Relaxed structures from a DFT study of the bcc Mo(110) / 7.8 C atoms per nm² / fcc Cu(111) junction

They can include metastable forms and reference structures, such as a clean host or a free molecule. Learned potentials proposed many of the starting structures, and made any amorphous part.

The stack (C6Cu70Mo55), relaxed in r2SCAN under constraints:
131
Lattice="6.7782 0 0 -0.1807 11.4156 0 0 0 33" pbc="T T F"
Mo 2.148 0.519 6.5
Mo 6.445 1.557 6.5
Mo 3.964 2.594 6.5
Mo 1.483 3.632 6.5
Mo 5.78 4.67 6.5
Mo 3.299 5.708 6.5
Mo 0.818 6.746 6.5
Mo 5.114 7.783 6.5
Mo 2.633 8.821 6.5
Mo 0.152 9.859 6.5
Mo 4.449 10.897 6.5
Mo 0 0 8.729
Mo 4.297 1.038 8.729
Mo 1.816 2.076 8.729
Mo 6.113 3.113 8.729
Mo 3.631 4.151 8.729
Mo 1.15 5.189 8.729
Mo 5.447 6.227 8.729
Mo 2.966 7.264 8.729
Mo 0.485 8.302 8.729
Mo 4.782 9.34 8.729
Mo 2.301 10.378 8.729
Mo 5.815 4.639 10.941
Mo 3.297 5.706 10.943
Mo 0.853 6.746 10.931
Mo 5.111 7.781 10.892
Mo 2.569 8.811 10.924
Mo 2.129 0.516 11.009
Mo 6.447 1.552 11.015
Mo 3.989 2.593 10.981
Mo 1.501 3.642 10.979
Mo 0.137 9.864 10.965
Mo 4.43 10.928 10.966
Mo 5.625 6.297 13.013
Mo 4.563 9.275 12.986
Mo 1.95 2.186 13.207
Mo 3.825 4.282 13.182
Mo 2.923 7.205 13.225
Mo 4.253 1.006 13.298
Mo 6.098 3.003 13.273
Mo 1.13 5.146 13.299
Mo 0.475 8.35 13.255
Mo 2.263 10.372 13.262
Mo 6.535 11.349 13.375
C 5.921 9.516 14.427
C 0.509 1.618 14.532
C 2.348 3.872 14.517
C 4.191 6.074 14.457
Mo 5.056 7.751 15.398
Mo 5.634 4.93 15.461
Mo 2.556 8.66 15.5
Mo 4.347 10.474 15.504
Mo 2.031 0.456 15.553
Mo 3.808 2.775 15.64
Mo 0.725 6.779 15.617
Mo 0.928 3.253 15.804
Mo 2.813 5.489 15.786
Mo 0.383 9.802 15.917
Mo 5.979 1.163 15.999
C 3.894 0.805 16.434
C 5.691 3.178 16.54
Cu 5.957 6.793 17.818
Cu 3.522 7.579 17.785
Cu 5.395 9.212 17.844
Cu 2.841 10.079 17.814
Cu 2.301 3.617 17.985
Cu 6.586 4.399 18.011
Cu 4.161 5.163 18.003
Cu 1.076 8.388 17.958
Cu 2.701 1.186 18.052
Cu 1.64 5.995 18.06
Cu 0.51 11.03 18.094
Cu 5.023 0.143 18.154
Cu 0.372 1.988 18.169
Cu 4.699 2.689 18.192
Cu 4.543 6.631 20.013
Cu 6.429 8.224 20.005
Cu 3.989 9.061 19.951
Cu 1.57 9.845 20.037
Cu 3.641 0.06 20.135
Cu 3.183 2.53 20.133
Cu 0.77 3.378 20.132
Cu 5.11 4.167 20.132
Cu 2.677 4.988 20.1
Cu 0.188 5.818 20.067
Cu 2.124 7.424 20.062
Cu 5.93 10.632 20.128
Cu 1.281 0.895 20.173
Cu 5.633 1.654 20.17
Cu 1.635 6.03 22.147
Cu 5.968 6.846 22.136
Cu 3.543 7.658 22.125
Cu 1.093 8.465 22.126
Cu 5.437 9.266 22.135
Cu 3.009 10.081 22.144
Cu 5.109 0.3 22.187
Cu 2.694 1.135 22.198
Cu 0.26 1.958 22.191
Cu 4.607 2.767 22.178
Cu 2.177 3.59 22.176
Cu 6.515 4.41 22.174
Cu 4.079 5.226 22.16
Cu 0.589 10.905 22.167
Cu 6.539 0.559 24.216
Cu 4.105 1.375 24.216
Cu 1.672 2.19 24.216
Cu 6.016 3.005 24.216
Cu 3.582 3.821 24.216
Cu 1.149 4.636 24.216
Cu 5.493 5.452 24.216
Cu 3.059 6.267 24.216
Cu 0.626 7.082 24.216
Cu 4.97 7.898 24.216
Cu 2.537 8.713 24.216
Cu 0.103 9.529 24.216
Cu 4.447 10.344 24.216
Cu 2.014 11.159 24.216
Cu 1.191 0.794 26.281
Cu 5.536 1.609 26.281
Cu 3.102 2.425 26.281
Cu 0.669 3.24 26.281
Cu 5.013 4.055 26.281
Cu 2.579 4.871 26.281
Cu 0.146 5.686 26.281
Cu 4.49 6.502 26.281
Cu 2.057 7.317 26.281
Cu 6.401 8.132 26.281
Cu 3.967 8.948 26.281
Cu 1.534 9.763 26.281
Cu 5.878 10.579 26.281
Cu 3.444 11.394 26.281

The stack (C6Cu70Mo54), relaxed in r2SCAN under constraints:
130
Lattice="6.7782 0 0 -0.1807 11.4156 0 0 0 33" pbc="T T F"
Mo 2.148 0.519 6.5
Mo 6.445 1.557 6.5
Mo 3.964 2.594 6.5
Mo 1.483 3.632 6.5
Mo 5.78 4.67 6.5
Mo 3.299 5.708 6.5
Mo 0.818 6.746 6.5
Mo 5.114 7.783 6.5
Mo 2.633 8.821 6.5
Mo 0.152 9.859 6.5
Mo 4.449 10.897 6.5
Mo 0 0 8.729
Mo 4.297 1.038 8.729
Mo 1.816 2.076 8.729
Mo 6.113 3.113 8.729
Mo 3.631 4.151 8.729
Mo 1.15 5.189 8.729
Mo 5.447 6.227 8.729
Mo 2.966 7.264 8.729
Mo 0.485 8.302 8.729
Mo 4.782 9.34 8.729
Mo 2.301 10.378 8.729
Mo 5.123 7.783 10.928
Mo 2.644 8.826 10.949
Mo 0.18 9.865 10.907
Mo 4.403 10.903 10.942
Mo 2.154 0.515 10.976
Mo 6.435 1.588 10.97
Mo 3.961 2.583 10.986
Mo 1.473 3.631 10.981
Mo 5.793 4.668 10.973
Mo 3.309 5.697 10.951
Mo 0.831 6.735 10.957
Mo 6.504 11.361 13.016
Mo 3.531 4.107 13.15
Mo 0.459 8.29 13.142
Mo 4.855 9.343 13.115
Mo 5.45 6.189 13.192
Mo 3.037 7.305 13.175
Mo 4.339 1.068 13.328
Mo 1.791 2.008 13.254
Mo 6.15 3.207 13.262
Mo 1.224 5.257 13.283
Mo 2.327 10.304 13.337
C 1.319 0.159 14.501
C 5.022 4.656 14.518
C 0.201 6.84 14.625
C 3.384 8.871 14.651
Mo 6.555 1.316 15.415
Mo 5.137 7.818 15.43
C 4.551 1.104 15.486
Mo 1.686 3.445 15.548
Mo 3.412 5.75 15.457
Mo 0.181 9.957 15.462
Mo 1.759 7.921 15.605
Mo 4.394 10.483 15.613
Mo 2.595 0.935 15.819
Mo 4.485 3.12 15.759
Mo 6.514 5.229 15.801
C 6.491 3.128 16.411
Cu 1.818 9.968 17.635
Cu -0.109 8.372 17.721
Cu 2.731 5.021 17.849
Cu 4.755 6.666 17.78
Cu 4.248 9.115 17.844
Cu 6.068 10.827 17.814
Cu 3.823 0.147 18.024
Cu 1.281 0.991 17.983
Cu 5.651 1.869 17.988
Cu 3.148 2.612 17.967
Cu 5.135 4.312 18.019
Cu 2.403 7.476 17.986
Cu 0.767 3.523 18.057
Cu 0.424 6.033 18.069
Cu 5.215 8.095 19.931
Cu 2.774 8.955 19.949
Cu 0.33 9.755 19.887
Cu 6.687 0.769 20.018
Cu 4.264 1.588 20.027
Cu 3.748 4.022 20.031
Cu 5.716 5.671 20.026
Cu 3.312 6.458 20.002
Cu 0.874 7.36 20.043
Cu 4.675 10.536 19.992
Cu 2.184 11.376 20.005
Cu 1.811 2.404 20.055
Cu 6.173 3.221 20.087
Cu 1.364 4.863 20.058
Cu 1.73 9.969 22.045
Cu 3.821 0.183 22.07
Cu 1.379 1.003 22.088
Cu 5.723 1.819 22.103
Cu 3.291 2.638 22.09
Cu 0.857 3.465 22.109
Cu 5.2 4.287 22.095
Cu 2.783 5.098 22.096
Cu 0.349 5.922 22.087
Cu 4.699 6.732 22.073
Cu 2.275 7.541 22.075
Cu 6.597 8.367 22.056
Cu 4.172 9.16 22.052
Cu 6.083 10.785 22.065
Cu 5.247 0.436 24.135
Cu 2.813 1.252 24.135
Cu 0.38 2.067 24.135
Cu 4.724 2.882 24.135
Cu 2.29 3.698 24.135
Cu 6.635 4.513 24.135
Cu 4.201 5.329 24.135
Cu 1.767 6.144 24.135
Cu 6.112 6.959 24.135
Cu 3.678 7.775 24.135
Cu 1.245 8.59 24.135
Cu 5.589 9.406 24.135
Cu 3.155 10.221 24.135
Cu 0.722 11.036 24.135
Cu 6.678 0.671 26.2
Cu 4.244 1.486 26.2
Cu 1.81 2.302 26.2
Cu 6.155 3.117 26.2
Cu 3.721 3.932 26.2
Cu 1.287 4.748 26.2
Cu 5.632 5.563 26.2
Cu 3.198 6.379 26.2
Cu 0.764 7.194 26.2
Cu 5.109 8.009 26.2
Cu 2.675 8.825 26.2
Cu 0.242 9.64 26.2
Cu 4.586 10.456 26.2
Cu 2.152 11.271 26.2

The stack (C6Cu70Mo54), relaxed in r2SCAN under constraints:
130
Lattice="6.7782 0 0 -0.1807 11.4156 0 0 0 33" pbc="T T F"
Mo 2.148 0.519 6.5
Mo 6.445 1.557 6.5
Mo 3.964 2.594 6.5
Mo 1.483 3.632 6.5
Mo 5.78 4.67 6.5
Mo 3.299 5.708 6.5
Mo 0.818 6.746 6.5
Mo 5.114 7.783 6.5
Mo 2.633 8.821 6.5
Mo 0.152 9.859 6.5
Mo 4.449 10.897 6.5
Mo 0 0 8.729
Mo 4.297 1.038 8.729
Mo 1.816 2.076 8.729
Mo 6.113 3.113 8.729
Mo 3.631 4.151 8.729
Mo 1.15 5.189 8.729
Mo 5.447 6.227 8.729
Mo 2.966 7.264 8.729
Mo 0.485 8.302 8.729
Mo 4.782 9.34 8.729
Mo 2.301 10.378 8.729
Mo 2.154 0.529 10.934
Mo 6.474 1.568 10.92
Mo 2.631 8.801 10.92
Mo 0.162 9.853 10.944
Mo 4.464 10.903 10.921
Mo 3.958 2.613 10.951
Mo 1.491 3.631 10.988
Mo 5.768 4.679 10.977
Mo 3.292 5.699 10.984
Mo 0.804 6.739 10.982
Mo 5.115 7.77 10.971
Mo 4.411 1.115 13.078
Mo 4.759 9.318 13.129
Mo 2.379 10.385 13.098
Mo 6.138 3.134 13.168
Mo 1.109 5.225 13.228
Mo 2.926 7.272 13.194
Mo 0.482 8.358 13.242
Mo 6.577 11.384 13.161
Mo 1.806 1.992 13.25
Mo 3.594 4.113 13.29
Mo 5.395 6.233 13.291
C 2.961 0.511 14.448
C 6.362 9.892 14.744
Mo 1.403 3.745 15.438
Mo 2.592 8.797 15.402
Mo 4.455 10.903 15.364
Mo 6.369 1.655 15.453
C 3.475 4.054 15.507
Mo 5.529 4.247 15.506
Mo 3.298 6.081 15.485
Mo 0.641 6.679 15.477
C 0.494 8.964 15.461
Mo 1.26 11.154 15.539
C 5.369 6.244 15.639
Mo 5.209 8.24 15.554
Mo 3.526 2.053 15.701
C 1.481 1.774 16.376
Cu 1.148 9.214 17.646
Cu 5.095 0.977 17.73
Cu 0.049 5.108 17.746
Cu 3.044 10.764 17.68
Cu 0.356 2.728 17.827
Cu 2.457 4.355 17.821
Cu 1.909 6.774 17.784
Cu 3.733 8.336 17.768
Cu 5.512 9.99 17.775
Cu 0.726 0.268 17.941
Cu 4.777 3.388 17.896
Cu 4.407 5.899 17.882
Cu 6.212 7.536 17.92
Cu 2.709 1.816 18.056
Cu 2.672 9.406 19.819
Cu 6.627 1.305 19.933
Cu 6.178 3.753 19.911
Cu 3.762 4.533 19.926
Cu 1.342 5.365 19.887
Cu 5.708 6.159 19.941
Cu 3.262 6.966 19.893
Cu 0.831 7.793 19.891
Cu 5.121 8.598 19.894
Cu 0.22 10.212 19.87
Cu 4.554 11.051 19.864
Cu 2.295 0.409 19.966
Cu 4.231 2.073 19.95
Cu 1.783 2.937 19.962
Cu 0.888 0.211 21.986
Cu 5.24 1.02 21.986
Cu 2.809 1.843 21.996
Cu 0.378 2.664 21.996
Cu 4.741 3.476 21.982
Cu 2.312 4.302 21.987
Cu 6.667 5.111 21.985
Cu 4.23 5.929 21.986
Cu 1.793 6.745 21.967
Cu 6.138 7.567 21.976
Cu 3.686 8.377 21.955
Cu 1.256 9.197 21.955
Cu 5.591 10.002 21.957
Cu 3.16 10.803 21.967
Cu 3.829 0.793 24.033
Cu 1.395 1.609 24.033
Cu 5.74 2.424 24.033
Cu 3.306 3.24 24.033
Cu 0.872 4.055 24.033
Cu 5.217 4.87 24.033
Cu 2.783 5.686 24.033
Cu 0.35 6.501 24.033
Cu 4.694 7.317 24.033
Cu 2.26 8.132 24.033
Cu 6.605 8.947 24.033
Cu 4.171 9.763 24.033
Cu 1.737 10.578 24.033
Cu 6.082 11.394 24.033
Cu 2.398 0.559 26.098
Cu 6.743 1.374 26.098
Cu 4.309 2.19 26.098
Cu 1.875 3.005 26.098
Cu 6.22 3.82 26.098
Cu 3.786 4.636 26.098
Cu 1.353 5.451 26.098
Cu 5.697 6.267 26.098
Cu 3.263 7.082 26.098
Cu 0.83 7.897 26.098
Cu 5.174 8.713 26.098
Cu 2.74 9.528 26.098
Cu 0.307 10.344 26.098
Cu 4.651 11.159 26.098

The stack (C6Cu69Mo54), relaxed in r2SCAN under constraints:
129
Lattice="6.7782 0 0 -0.1807 11.4156 0 0 0 33" pbc="T T F"
Mo 2.148 0.519 6.5
Mo 6.445 1.557 6.5
Mo 3.964 2.594 6.5
Mo 1.483 3.632 6.5
Mo 5.78 4.67 6.5
Mo 3.299 5.708 6.5
Mo 0.818 6.746 6.5
Mo 5.114 7.783 6.5
Mo 2.633 8.821 6.5
Mo 0.152 9.859 6.5
Mo 4.449 10.897 6.5
Mo 0 0 8.729
Mo 4.297 1.038 8.729
Mo 1.816 2.076 8.729
Mo 6.113 3.113 8.729
Mo 3.631 4.151 8.729
Mo 1.15 5.189 8.729
Mo 5.447 6.227 8.729
Mo 2.966 7.264 8.729
Mo 0.485 8.302 8.729
Mo 4.782 9.34 8.729
Mo 2.301 10.378 8.729
Mo 1.466 3.611 10.938
Mo 5.119 7.788 10.925
Mo 2.15 0.511 10.967
Mo 6.442 1.582 10.972
Mo 3.971 2.582 10.983
Mo 5.784 4.668 10.956
Mo 3.299 5.695 10.953
Mo 0.821 6.745 10.961
Mo 2.632 8.831 10.965
Mo 0.186 9.849 10.951
Mo 4.412 10.916 10.953
Mo 3.571 4.11 13.13
Mo 1.2 5.174 13.142
Mo 4.915 9.34 13.099
Mo 6.492 11.403 13.058
Mo 1.82 2.021 13.223
Mo 5.373 6.237 13.163
Mo 3.003 7.384 13.195
Mo 4.328 1.089 13.3
Mo 6.105 3.252 13.329
Mo 0.452 8.192 13.274
Mo 2.327 10.383 13.333
C 1.325 0.244 14.516
C 5.002 4.7 14.599
C 1.465 6.656 14.599
C 3.452 9.042 14.579
Mo 6.604 1.508 15.407
Mo 3.251 5.682 15.399
Mo 1.721 3.505 15.459
Mo 6.58 5.713 15.538
Mo 5.028 7.938 15.549
Mo 0.214 10.009 15.485
Mo 4.495 10.672 15.456
C 4.62 1.366 15.7
Mo 2.01 8.239 15.737
Mo 2.639 1.05 15.806
Mo 4.626 3.374 16.182
C 6.661 3.553 16.312
Cu 0.927 0.085 17.735
Cu 5.264 0.889 17.74
Cu 4.452 5.843 17.731
Cu 2.559 4.258 17.833
Cu 1.882 6.569 17.818
Cu 6.333 7.389 17.76
Cu 3.709 8.231 17.846
Cu 5.596 9.803 17.757
Cu 3.138 10.683 17.799
Cu 0.576 2.477 17.86
Cu -0.03 4.833 17.95
Cu 1.26 9.116 17.968
Cu 2.986 1.909 18.101
Cu 2.414 0.319 19.904
Cu 0 1.118 19.872
Cu 3.906 4.361 19.854
Cu 1.418 5.203 19.925
Cu 5.775 6.022 19.902
Cu 3.339 6.801 19.892
Cu 0.899 7.641 19.929
Cu 5.232 8.446 19.872
Cu 2.786 9.278 19.936
Cu 0.305 10.119 19.938
Cu 4.673 10.908 19.852
Cu 4.421 1.932 19.975
Cu 1.904 2.813 20.004
Cu 6.281 3.543 19.953
Cu 3.88 0.532 21.973
Cu 1.445 1.356 21.982
Cu 5.813 2.172 22.001
Cu 3.375 2.991 21.983
Cu 0.926 3.821 22.023
Cu 5.276 4.625 21.971
Cu 2.853 5.429 21.962
Cu 0.412 6.258 21.986
Cu 4.757 7.068 21.971
Cu 2.332 7.874 21.981
Cu -0.118 8.697 21.974
Cu 4.237 9.512 21.959
Cu 1.787 10.328 21.978
Cu 6.122 11.154 21.976
Cu 5.317 0.779 24.036
Cu 2.883 1.595 24.036
Cu 0.45 2.41 24.036
Cu 4.794 3.225 24.036
Cu 2.361 4.041 24.036
Cu -0.073 4.856 24.036
Cu 4.271 5.672 24.036
Cu 1.838 6.487 24.036
Cu 6.182 7.302 24.036
Cu 3.748 8.118 24.036
Cu 1.315 8.933 24.036
Cu 5.659 9.749 24.036
Cu 3.226 10.564 24.036
Cu 0.792 11.379 24.036
Cu 2.403 0.198 26.101
Cu 6.748 1.014 26.101
Cu 4.314 1.829 26.101
Cu 1.88 2.645 26.101
Cu 6.225 3.46 26.101
Cu 3.791 4.275 26.101
Cu 1.358 5.091 26.101
Cu 5.702 5.906 26.101
Cu 3.268 6.722 26.101
Cu 0.835 7.537 26.101
Cu 5.179 8.352 26.101
Cu 2.745 9.168 26.101
Cu 0.312 9.983 26.101
Cu 4.656 10.799 26.101

The stack (C6Cu70Mo53), relaxed in r2SCAN under constraints:
129
Lattice="6.7782 0 0 -0.1807 11.4156 0 0 0 33" pbc="T T F"
Mo 2.148 0.519 6.5
Mo 6.445 1.557 6.5
Mo 3.964 2.594 6.5
Mo 1.483 3.632 6.5
Mo 5.78 4.67 6.5
Mo 3.299 5.708 6.5
Mo 0.818 6.746 6.5
Mo 5.114 7.783 6.5
Mo 2.633 8.821 6.5
Mo 0.152 9.859 6.5
Mo 4.449 10.897 6.5
Mo 0 0 8.729
Mo 4.297 1.038 8.729
Mo 1.816 2.076 8.729
Mo 6.113 3.113 8.729
Mo 3.631 4.151 8.729
Mo 1.15 5.189 8.729
Mo 5.447 6.227 8.729
Mo 2.966 7.264 8.729
Mo 0.485 8.302 8.729
Mo 4.782 9.34 8.729
Mo 2.301 10.378 8.729
Mo 3.949 2.581 10.925
Mo 1.485 3.64 10.941
Mo 5.8 4.676 10.915
Mo 3.27 5.711 10.928
Mo 5.128 7.796 10.941
Mo 2.145 0.512 11
Mo 6.462 1.534 10.96
Mo 0.826 6.76 10.98
Mo 2.589 8.827 10.99
Mo 0.154 9.845 10.996
Mo 4.433 10.899 10.953
Mo 6.078 3.11 13.072
Mo 3.695 4.174 13.129
Mo 5.422 6.217 13.076
Mo 4.642 9.304 13.113
Mo 4.368 1.103 13.208
Mo 3.023 7.213 13.212
Mo 6.536 11.29 13.236
Mo 1.785 2.137 13.284
Mo 1.122 5.142 13.298
Mo 2.323 10.492 13.308
Mo 0.529 8.236 13.443
C 6.072 9.47 14.607
C 1.431 0.589 14.668
C 0.745 3.517 14.724
C 3.847 5.769 14.748
C 0.065 6.493 14.731
C 4.55 2.787 14.765
Mo 5.736 4.7 15.334
Mo 6.499 1.793 15.382
Mo 5.13 7.599 15.37
Mo 2.69 3.876 15.505
Mo 3.203 1.244 15.612
Mo 1.933 6.495 15.615
Mo 2.693 8.911 15.565
Mo 4.613 10.674 15.552
Mo 0.644 10.412 15.756
Cu 0.569 3.347 17.536
Cu 1.158 0.917 17.733
Cu 0.1 5.793 17.66
Cu 4.484 6.528 17.714
Cu 6.503 8.236 17.677
Cu 5.425 1.627 17.751
Cu 4.921 4.082 17.756
Cu 4.121 9.001 17.752
Cu 3.59 0.001 17.865
Cu 3.012 2.542 17.86
Cu 2.51 5.012 17.853
Cu 2.128 7.475 17.932
Cu 5.927 10.669 17.887
Cu 1.624 9.832 17.975
Cu 6.002 3.07 19.796
Cu 1.107 4.712 19.834
Cu 5.49 5.51 19.822
Cu 4.999 7.951 19.834
Cu 6.522 0.648 19.891
Cu 4.075 1.458 19.882
Cu 1.619 2.298 19.859
Cu 3.563 3.908 19.886
Cu 3.076 6.341 19.906
Cu 0.622 7.147 19.856
Cu 0.107 9.59 19.913
Cu 4.444 10.417 19.907
Cu 1.98 11.277 19.925
Cu 2.588 8.798 19.96
Cu 5.096 0.403 21.948
Cu 2.66 1.233 21.949
Cu 0.227 2.038 21.934
Cu 4.587 2.848 21.93
Cu 2.141 3.67 21.933
Cu 6.489 4.472 21.915
Cu 4.068 5.289 21.944
Cu 1.624 6.101 21.936
Cu 5.97 6.91 21.923
Cu 1.102 8.543 21.949
Cu 5.44 9.356 21.943
Cu 3.553 7.73 21.959
Cu 3.005 10.199 21.968
Cu 0.564 11.001 21.961
Cu 3.676 0.162 23.998
Cu 1.242 0.977 23.998
Cu 5.587 1.793 23.998
Cu 3.153 2.608 23.998
Cu 0.719 3.424 23.998
Cu 5.064 4.239 23.998
Cu 2.63 5.054 23.998
Cu 0.196 5.87 23.998
Cu 4.541 6.685 23.998
Cu 2.107 7.501 23.998
Cu 6.452 8.316 23.998
Cu 4.018 9.131 23.998
Cu 1.584 9.947 23.998
Cu 5.929 10.762 23.998
Cu 6.59 0.743 26.064
Cu 4.156 1.558 26.064
Cu 1.722 2.374 26.064
Cu 6.067 3.189 26.064
Cu 3.633 4.004 26.064
Cu 1.199 4.82 26.064
Cu 5.544 5.635 26.064
Cu 3.11 6.451 26.064
Cu 0.676 7.266 26.064
Cu 5.021 8.081 26.064
Cu 2.587 8.897 26.064
Cu 0.154 9.712 26.064
Cu 4.498 10.528 26.064
Cu 2.064 11.343 26.064

The stack (C6Cu69Mo55), relaxed in r2SCAN under constraints:
130
Lattice="6.7782 0 0 -0.1807 11.4156 0 0 0 33" pbc="T T F"
Mo 2.148 0.519 6.5
Mo 6.445 1.557 6.5
Mo 3.964 2.594 6.5
Mo 1.483 3.632 6.5
Mo 5.78 4.67 6.5
Mo 3.299 5.708 6.5
Mo 0.818 6.746 6.5
Mo 5.114 7.783 6.5
Mo 2.633 8.821 6.5
Mo 0.152 9.859 6.5
Mo 4.449 10.897 6.5
Mo 0 0 8.729
Mo 4.297 1.038 8.729
Mo 1.816 2.076 8.729
Mo 6.113 3.113 8.729
Mo 3.631 4.151 8.729
Mo 1.15 5.189 8.729
Mo 5.447 6.227 8.729
Mo 2.966 7.264 8.729
Mo 0.485 8.302 8.729
Mo 4.782 9.34 8.729
Mo 2.301 10.378 8.729
Mo 5.819 4.637 10.93
Mo 3.297 5.713 10.934
Mo 0.859 6.753 10.932
Mo 5.11 7.786 10.889
Mo 2.566 8.814 10.932
Mo 2.123 0.511 11.012
Mo 6.449 1.547 11.018
Mo 3.981 2.587 10.983
Mo 1.499 3.637 10.976
Mo 0.136 9.867 10.973
Mo 4.431 10.925 10.97
Mo 5.633 6.294 12.993
Mo 4.578 9.265 12.993
Mo 3.816 4.291 13.134
Mo 1.909 2.156 13.233
Mo 2.924 7.219 13.232
Mo 4.256 1.009 13.267
Mo 6.11 3.017 13.267
Mo 1.143 5.141 13.278
Mo 0.466 8.358 13.268
Mo 2.26 10.368 13.267
Mo 6.511 11.372 13.437
C 4.208 6.072 14.429
C 2.381 3.855 14.483
C 5.925 9.511 14.466
C 0.418 1.633 14.626
Mo 5.641 4.881 15.431
Mo 5.054 7.743 15.406
Mo 2.074 0.512 15.525
Mo 3.895 2.746 15.536
Mo 0.701 6.738 15.543
Mo 4.336 10.476 15.468
Mo 2.533 8.633 15.581
Mo 0.991 3.283 15.808
Mo 2.849 5.474 15.757
Mo 0.411 9.859 15.938
Mo 6.043 1.057 16.259
C 3.918 0.843 16.408
C 5.76 3.084 16.462
Cu 0.136 5.269 17.824
Cu 4.486 6.159 17.78
Cu 6.403 7.78 17.825
Cu 3.972 8.576 17.826
Cu 2.813 1.974 17.878
Cu 2.056 6.891 17.886
Cu 3.322 11.007 17.947
Cu 1.031 0.304 18.037
Cu 4.786 3.738 18
Cu 2.42 4.351 18.022
Cu 5.717 10.246 18.007
Cu 1.559 9.287 18.113
Cu 0.336 2.7 18.187
Cu 5.828 6.328 19.936
Cu 2.516 0.601 20.038
Cu 4.409 2.243 19.965
Cu 3.886 4.727 20.029
Cu 1.461 5.503 20.005
Cu 3.408 7.149 19.96
Cu 0.967 7.915 20.045
Cu 5.323 8.751 19.992
Cu 4.758 11.225 20.047
Cu 0.037 1.369 20.122
Cu 1.964 3.021 20.053
Cu 6.295 3.912 20.08
Cu 2.933 9.579 20.054
Cu 0.429 10.358 20.073
Cu 6.379 0.014 22.123
Cu 3.952 0.856 22.09
Cu 1.517 1.655 22.116
Cu 5.842 2.484 22.099
Cu 3.422 3.301 22.082
Cu 0.991 4.111 22.095
Cu 5.321 4.946 22.104
Cu 2.892 5.751 22.08
Cu 0.455 6.544 22.086
Cu 4.811 7.366 22.06
Cu 2.386 8.182 22.086
Cu -0.053 8.983 22.104
Cu 4.308 9.809 22.105
Cu 1.866 10.625 22.101
Cu 1.029 0.271 24.151
Cu 5.373 1.086 24.151
Cu 2.94 1.901 24.151
Cu 0.506 2.717 24.151
Cu 4.851 3.532 24.151
Cu 2.417 4.347 24.151
Cu -0.017 5.163 24.151
Cu 4.328 5.978 24.151
Cu 1.894 6.794 24.151
Cu 6.239 7.609 24.151
Cu 3.805 8.424 24.151
Cu 1.371 9.24 24.151
Cu 5.716 10.055 24.151
Cu 3.282 10.871 24.151
Cu 2.46 0.505 26.216
Cu 0.026 1.32 26.216
Cu 4.37 2.136 26.216
Cu 1.937 2.951 26.216
Cu 6.281 3.767 26.216
Cu 3.848 4.582 26.216
Cu 1.414 5.397 26.216
Cu 5.758 6.213 26.216
Cu 3.325 7.028 26.216
Cu 0.891 7.844 26.216
Cu 5.236 8.659 26.216
Cu 2.802 9.474 26.216
Cu 0.368 10.29 26.216
Cu 4.713 11.105 26.216

One of the parted halves (C6Mo54), relaxed in r2SCAN with the first 22 atoms held:
60
Lattice="6.7782 0 0 -0.1807 11.4156 0 0 0 33" pbc="T T F"
Mo 2.148 0.519 6.5
Mo 6.445 1.557 6.5
Mo 3.964 2.594 6.5
Mo 1.483 3.632 6.5
Mo 5.78 4.67 6.5
Mo 3.299 5.708 6.5
Mo 0.818 6.746 6.5
Mo 5.114 7.783 6.5
Mo 2.633 8.821 6.5
Mo 0.152 9.859 6.5
Mo 4.449 10.897 6.5
Mo 0 0 8.729
Mo 4.297 1.038 8.729
Mo 1.816 2.076 8.729
Mo 6.113 3.113 8.729
Mo 3.631 4.151 8.729
Mo 1.15 5.189 8.729
Mo 5.447 6.227 8.729
Mo 2.966 7.264 8.729
Mo 0.485 8.302 8.729
Mo 4.782 9.34 8.729
Mo 2.301 10.378 8.729
Mo 1.499 3.629 10.914
Mo 3.302 5.713 10.92
Mo 4.412 10.906 10.949
Mo 2.157 0.508 10.967
Mo 6.437 1.563 10.967
Mo 3.986 2.588 10.971
Mo 5.797 4.678 10.951
Mo 0.804 6.75 10.953
Mo 5.124 7.774 10.966
Mo 2.62 8.842 10.977
Mo 0.149 9.836 10.958
Mo 3.671 4.146 13.123
Mo 1.187 5.22 13.145
Mo 2.976 7.274 13.112
Mo 6.455 11.337 13.08
Mo 1.835 2.039 13.156
Mo 6.21 3.171 13.189
Mo 5.415 6.199 13.224
Mo 4.749 9.332 13.212
Mo 2.298 10.398 13.246
Mo 0.473 8.256 13.316
Mo 4.341 1.12 13.379
C 1.333 0.401 14.409
Mo 6.567 1.561 15.337
Mo 1.823 3.568 15.34
Mo 3.17 5.893 15.338
Mo 5.216 7.945 15.374
Mo 4.634 3.559 15.473
Mo 0.34 5.924 15.467
Mo 2.494 8.459 15.458
Mo 0.456 10.181 15.526
Mo 4.46 10.661 15.503
C 4.587 1.399 15.641
C 6.651 3.625 15.638
C 5.113 5.843 15.634
C 0.463 8.06 15.589
Mo 2.611 1.034 15.801
C 2.523 10.395 16.191
